Relaxed point defects in LuRh3Ni3As4 (P-6m2)

Each is one defect in a periodic cell, named by the atoms that it adds and removes. Nearby atoms may have rearranged, and its site needn't be the most stable one. Unless it was free, the lattice is the bulk crystal's, which may come from another functional.

One interstitial H atom (As8HLu2Ni6Rh6), relaxed in r2SCAN with the lattice free:
23
Lattice="-3.55 -6.1487 0 7.0999 0 0 0 0 7.379" pbc="T T T"
Rh -0.003 -5.797 0.017
Rh -1.469 -3.259 0.017
Rh 1.462 -3.259 0.017
As 3.546 -2.055 0.001
Lu -0.003 -0.006 0.004
Ni 3.546 -3.74 1.847
Ni 2.087 -1.213 1.847
Ni 5.006 -1.213 1.847
As -1.629 -5.043 1.863
As 1.622 -5.043 1.863
As -0.003 -2.228 1.863
Rh -0.003 -5.786 3.695
Rh -1.459 -3.264 3.695
Rh 1.452 -3.264 3.695
As 3.546 -2.055 3.69
Lu -0.003 -0.006 3.66
As -1.664 -5.063 5.494
As 1.657 -5.063 5.494
Ni 3.546 -3.735 5.536
As -0.003 -2.188 5.494
Ni 2.092 -1.215 5.536
Ni 5.001 -1.215 5.536
H -0.003 -4.105 6.987
